Relaxed structures: F-43m LiZnN(110) on F-43m GaAs(110)

4 cells of LiZnN(110) on 3 of GaAs(110), with [1-10] along [1-1-2]; the film is strained by +0.7% and +0.7% in the plane and −0.2% along its normal. The learned potential PET-MAD placed the film on the substrate, for up to three pairs of terminations. DFT then relaxed up to 6 Å on each side of the interface, with the rest of the substrate held and the rest of the film rigid, and the same atoms of each slab alone.

The interface (36 As, 36 Ga, 52 Li, 52 N and 52 Zn atoms), relaxed in r2SCAN+rVV10:
228
Lattice="3.9949 5.6497 0 -7.9899 5.6497 0 0 0 60.48" pbc="T T F"
As -0.008 1.229 7.751
As -4.003 6.878 7.751
As -0.008 6.878 7.751
Ga -2.005 2.421 8.42
Ga -6 8.071 8.42
Ga -2.005 8.071 8.42
Ga -0.001 0.015 9.904
Ga -3.996 5.665 9.904
Ga -0.001 5.665 9.904
As -5.995 4.246 10.004
As -2 4.246 10.004
As 1.995 4.246 10.004
As -0.001 1.387 11.97
Ga -1.998 2.811 12.002
As -3.996 7.037 11.97
As -0.001 7.037 11.97
Ga -5.993 8.46 12.002
Ga -1.998 8.46 12.002
Ga 0 0 13.983
As -5.992 4.237 13.983
As -1.998 4.237 13.983
As 1.998 4.237 13.983
Ga -3.995 5.65 13.983
Ga 0 5.65 13.983
As 0 1.412 15.981
Ga -1.998 2.825 15.981
Ga 1.998 2.825 15.981
As -3.995 7.062 15.981
As 0 7.062 15.981
Ga -1.998 8.475 15.981
Ga 0 0 17.978
As -5.992 4.237 17.978
As -1.998 4.237 17.978
As 1.998 4.237 17.978
Ga -3.995 5.65 17.978
Ga 0 5.65 17.978
As 0 1.412 19.976
Ga -1.998 2.825 19.976
Ga 1.998 2.825 19.976
As -3.995 7.062 19.976
As 0 7.062 19.976
Ga -1.998 8.475 19.976
Ga 0 0 21.973
As -5.992 4.237 21.973
As -1.998 4.237 21.973
As 1.998 4.237 21.973
Ga -3.995 5.65 21.973
Ga 0 5.65 21.973
As 0 1.412 23.971
Ga -1.998 2.825 23.971
Ga 1.998 2.825 23.971
As -3.995 7.062 23.971
As 0 7.062 23.971
Ga -1.998 8.475 23.971
As -5.97 4.29 25.938
As -1.987 4.289 25.881
Ga -4.037 11.227 25.939
Ga -3.955 5.689 25.992
Ga 0.011 5.667 25.965
As 1.964 4.138 26.064
Ga -2.021 2.836 27.776
As -0.158 1.314 27.924
As -0.06 7.181 27.868
Ga -6.043 8.182 28.006
Ga -2.014 8.714 28.027
As -3.865 7.067 28.051
As -1.675 4.044 29.797
Ga 0.119 5.736 29.796
As 1.841 3.991 29.942
As -6.181 4.537 30.027
Ga 3.678 5.682 30.015
Ga -3.176 5.878 30.095
Li -6.561 7.049 31.684
Zn -0.618 2.831 31.764
N 1.364 3.478 31.783
Li -2.902 3.648 31.849
Li -0.771 7.198 31.759
N -0.664 0.743 31.857
Zn 1.267 5.953 31.901
N -2.862 6.504 31.875
Zn -2.607 8.605 31.868
Li -4.746 9.862 32.002
Zn -4.688 5.337 32.11
N -4.687 3.389 32.325
Zn -1.713 5.546 33.444
Li 0.354 4.241 33.55
Li -1.592 1.435 33.63
N -1.628 3.477 33.569
Zn -7.624 5.636 33.587
N -5.691 6.33 33.599
Li -3.678 7.089 33.554
N -3.721 9.18 33.624
N 0.318 6.269 33.678
Zn -5.652 8.39 33.65
Zn -3.692 2.676 33.817
Li -5.715 4.091 33.806
N -0.668 0.677 35.318
Zn -0.656 2.809 35.322
N 1.33 3.477 35.308
Li -2.645 4.221 35.317
Zn -4.654 5.606 35.34
Zn 1.337 5.599 35.333
N -2.69 6.298 35.286
Li -0.733 6.908 35.339
Li -4.66 9.864 35.314
N -4.703 3.487 35.441
Li -6.68 7.002 35.351
Zn -2.7 8.382 35.378
Li -1.684 1.363 37.047
Zn -3.681 2.775 37.047
N -1.684 3.481 37.047
Li -5.678 4.187 37.047
Li 0.314 4.187 37.047
Zn -7.676 5.6 37.047
Zn -1.684 5.6 37.047
N -5.678 6.306 37.047
N 0.314 6.306 37.047
Li -3.681 7.012 37.047
Zn -5.678 8.425 37.047
N -3.681 9.131 37.047
N -0.685 0.656 38.763
Zn -0.685 2.775 38.763
N -4.68 3.481 38.763
N 1.313 3.481 38.763
Li -2.682 4.187 38.763
Zn -4.68 5.6 38.763
Zn 1.313 5.6 38.763
N -2.682 6.306 38.763
Li -6.677 7.012 38.763
Li -0.685 7.012 38.763
Zn -2.682 8.425 38.763
Li -4.68 9.837 38.763
Li -1.684 1.363 40.478
Zn -3.681 2.775 40.478
N -1.684 3.481 40.478
Li -5.678 4.187 40.478
Li 0.314 4.187 40.478
Zn -7.676 5.6 40.478
Zn -1.684 5.6 40.478
N -5.678 6.306 40.478
N 0.314 6.306 40.478
Li -3.681 7.012 40.478
Zn -5.678 8.425 40.478
N -3.681 9.131 40.478
N -0.685 0.656 42.193
Zn -0.685 2.775 42.193
N -4.68 3.481 42.193
N 1.313 3.481 42.193
Li -2.682 4.187 42.193
Zn -4.68 5.6 42.193
Zn 1.313 5.6 42.193
N -2.682 6.306 42.193
Li -6.677 7.012 42.193
Li -0.685 7.012 42.193
Zn -2.682 8.425 42.193
Li -4.68 9.837 42.193
Li -1.684 1.363 43.908
Zn -3.681 2.775 43.908
N -1.684 3.481 43.908
Li -5.678 4.187 43.908
Li 0.314 4.187 43.908
Zn -7.676 5.6 43.908
Zn -1.684 5.6 43.908
N -5.678 6.306 43.908
N 0.314 6.306 43.908
Li -3.681 7.012 43.908
Zn -5.678 8.425 43.908
N -3.681 9.131 43.908
N -0.685 0.656 45.623
Zn -0.685 2.775 45.623
N -4.68 3.481 45.623
N 1.313 3.481 45.623
Li -2.682 4.187 45.623
Zn -4.68 5.6 45.623
Zn 1.313 5.6 45.623
N -2.682 6.306 45.623
Li -6.677 7.012 45.623
Li -0.685 7.012 45.623
Zn -2.682 8.425 45.623
Li -4.68 9.837 45.623
Li -1.684 1.363 47.339
Zn -3.681 2.775 47.339
N -1.684 3.481 47.339
Li -5.678 4.187 47.339
Li 0.314 4.187 47.339
Zn -7.676 5.6 47.339
Zn -1.684 5.6 47.339
N -5.678 6.306 47.339
N 0.314 6.306 47.339
Li -3.681 7.012 47.339
Zn -5.678 8.425 47.339
N -3.681 9.131 47.339
N -0.684 0.657 49.028
Zn -0.668 2.764 49.02
N -4.679 3.481 49.028
N 1.313 3.481 49.028
Zn -4.663 5.589 49.02
Zn 1.33 5.589 49.02
N -2.682 6.306 49.028
Zn -2.665 8.414 49.02
Li -2.676 4.18 49.059
Li -6.671 7.005 49.059
Li -0.678 7.005 49.059
Li -4.673 9.83 49.059
Li -1.724 1.39 50.676
Li -5.719 4.215 50.676
Li 0.274 4.215 50.676
Li -3.721 7.04 50.676
Zn -3.695 2.784 50.808
N -1.689 3.484 50.79
Zn -7.69 5.609 50.808
Zn -1.697 5.609 50.808
N -5.684 6.309 50.79
N 0.309 6.309 50.79
Zn -5.692 8.434 50.808
N -3.686 9.133 50.79
Zn -0.494 2.639 52.243
Zn -4.489 5.464 52.243
Zn 1.504 5.464 52.243
Zn -2.491 8.289 52.243
N -0.707 0.673 52.395
N -4.702 3.498 52.395
N 1.291 3.498 52.395
N -2.704 6.323 52.395
Li -2.671 4.178 52.747
Li -6.665 7.003 52.747
Li -0.673 7.003 52.747
Li -4.668 9.828 52.747

The strained slab of F-43m LiZnN(110) alone (52 Li, 52 N and 52 Zn atoms), relaxed in r2SCAN+rVV10:
156
Lattice="3.9949 5.6497 0 -7.9899 5.6497 0 0 0 34.56" pbc="T T F"
Li -2.673 4.167 6.732
Li -6.669 6.992 6.728
Li -0.678 6.994 6.726
Li -4.671 9.817 6.734
N -0.709 0.66 7.08
N -4.704 3.484 7.081
N 1.287 3.484 7.081
N -2.707 6.31 7.081
Zn -0.496 2.628 7.233
Zn -4.491 5.453 7.231
Zn 1.501 5.455 7.23
Zn -2.494 8.279 7.233
Zn -3.695 2.77 8.664
N -1.69 3.472 8.683
Zn -7.69 5.596 8.665
Zn -1.697 5.596 8.664
N -5.684 6.296 8.684
N 0.308 6.297 8.684
Zn -5.693 8.42 8.665
N -3.687 9.121 8.683
Li -1.722 1.375 8.8
Li -5.717 4.201 8.799
Li 0.277 4.202 8.799
Li -3.72 7.025 8.801
N -0.685 0.644 10.446
N -4.68 3.469 10.445
N 1.312 3.469 10.446
Li -2.674 4.167 10.41
N -2.683 6.293 10.445
Li -6.669 6.991 10.411
Li -0.676 6.991 10.411
Li -4.672 9.816 10.41
Zn -0.67 2.752 10.454
Zn -4.665 5.577 10.454
Zn 1.329 5.577 10.455
Zn -2.666 8.401 10.455
Li -1.686 1.351 12.134
Zn -3.683 2.763 12.134
N -1.686 3.469 12.134
Li -5.681 4.176 12.134
Li 0.312 4.176 12.134
Zn -7.678 5.588 12.134
Zn -1.686 5.588 12.134
N -5.681 6.294 12.134
N 0.312 6.294 12.134
Li -3.683 7 12.134
Zn -5.681 8.413 12.134
N -3.683 9.119 12.134
N -0.687 0.645 13.85
Zn -0.687 2.763 13.85
N -4.682 3.469 13.85
N 1.311 3.469 13.85
Li -2.684 4.176 13.85
Zn -4.682 5.588 13.85
Zn 1.311 5.588 13.85
N -2.684 6.294 13.85
Li -6.679 7 13.85
Li -0.687 7 13.85
Zn -2.684 8.413 13.85
Li -4.682 9.825 13.85
Li -1.686 1.351 15.565
Zn -3.683 2.763 15.565
N -1.686 3.469 15.565
Li -5.681 4.176 15.565
Li 0.312 4.176 15.565
Zn -7.678 5.588 15.565
Zn -1.686 5.588 15.565
N -5.681 6.294 15.565
N 0.312 6.294 15.565
Li -3.683 7 15.565
Zn -5.681 8.413 15.565
N -3.683 9.119 15.565
N -0.687 0.645 17.28
Zn -0.687 2.763 17.28
N -4.682 3.469 17.28
N 1.311 3.469 17.28
Li -2.684 4.176 17.28
Zn -4.682 5.588 17.28
Zn 1.311 5.588 17.28
N -2.684 6.294 17.28
Li -6.679 7 17.28
Li -0.687 7 17.28
Zn -2.684 8.413 17.28
Li -4.682 9.825 17.28
Li -1.686 1.351 18.995
Zn -3.683 2.763 18.995
N -1.686 3.469 18.995
Li -5.681 4.176 18.995
Li 0.312 4.176 18.995
Zn -7.678 5.588 18.995
Zn -1.686 5.588 18.995
N -5.681 6.294 18.995
N 0.312 6.294 18.995
Li -3.683 7 18.995
Zn -5.681 8.413 18.995
N -3.683 9.119 18.995
N -0.687 0.645 20.71
Zn -0.687 2.763 20.71
N -4.682 3.469 20.71
N 1.311 3.469 20.71
Li -2.684 4.176 20.71
Zn -4.682 5.588 20.71
Zn 1.311 5.588 20.71
N -2.684 6.294 20.71
Li -6.679 7 20.71
Li -0.687 7 20.71
Zn -2.684 8.413 20.71
Li -4.682 9.825 20.71
Li -1.686 1.351 22.425
Zn -3.683 2.763 22.425
N -1.686 3.469 22.425
Li -5.681 4.176 22.425
Li 0.312 4.176 22.425
Zn -7.678 5.588 22.425
Zn -1.686 5.588 22.425
N -5.681 6.294 22.425
N 0.312 6.294 22.425
Li -3.683 7 22.425
Zn -5.681 8.413 22.425
N -3.683 9.119 22.425
N -0.686 0.645 24.114
Zn -0.67 2.753 24.107
N -4.681 3.47 24.114
N 1.311 3.47 24.114
Li -2.678 4.168 24.146
Zn -4.665 5.577 24.107
Zn 1.328 5.577 24.107
N -2.684 6.295 24.114
Li -6.673 6.993 24.146
Li -0.68 6.993 24.146
Zn -2.667 8.402 24.107
Li -4.675 9.818 24.146
Li -1.726 1.379 25.763
Li -5.721 4.204 25.763
Li 0.272 4.204 25.763
Li -3.723 7.028 25.763
Zn -3.697 2.772 25.895
N -1.691 3.472 25.877
Zn -7.692 5.597 25.895
Zn -1.7 5.597 25.895
N -5.686 6.297 25.877
N 0.307 6.297 25.877
Zn -5.694 8.422 25.895
N -3.688 9.122 25.877
Zn -0.496 2.628 27.329
Zn -4.491 5.452 27.329
Zn 1.502 5.452 27.329
Zn -2.493 8.277 27.329
N -0.709 0.661 27.482
N -4.704 3.486 27.482
N 1.288 3.486 27.482
N -2.707 6.311 27.482
Li -2.673 4.167 27.833
Li -6.668 6.992 27.833
Li -0.675 6.992 27.833
Li -4.67 9.816 27.833
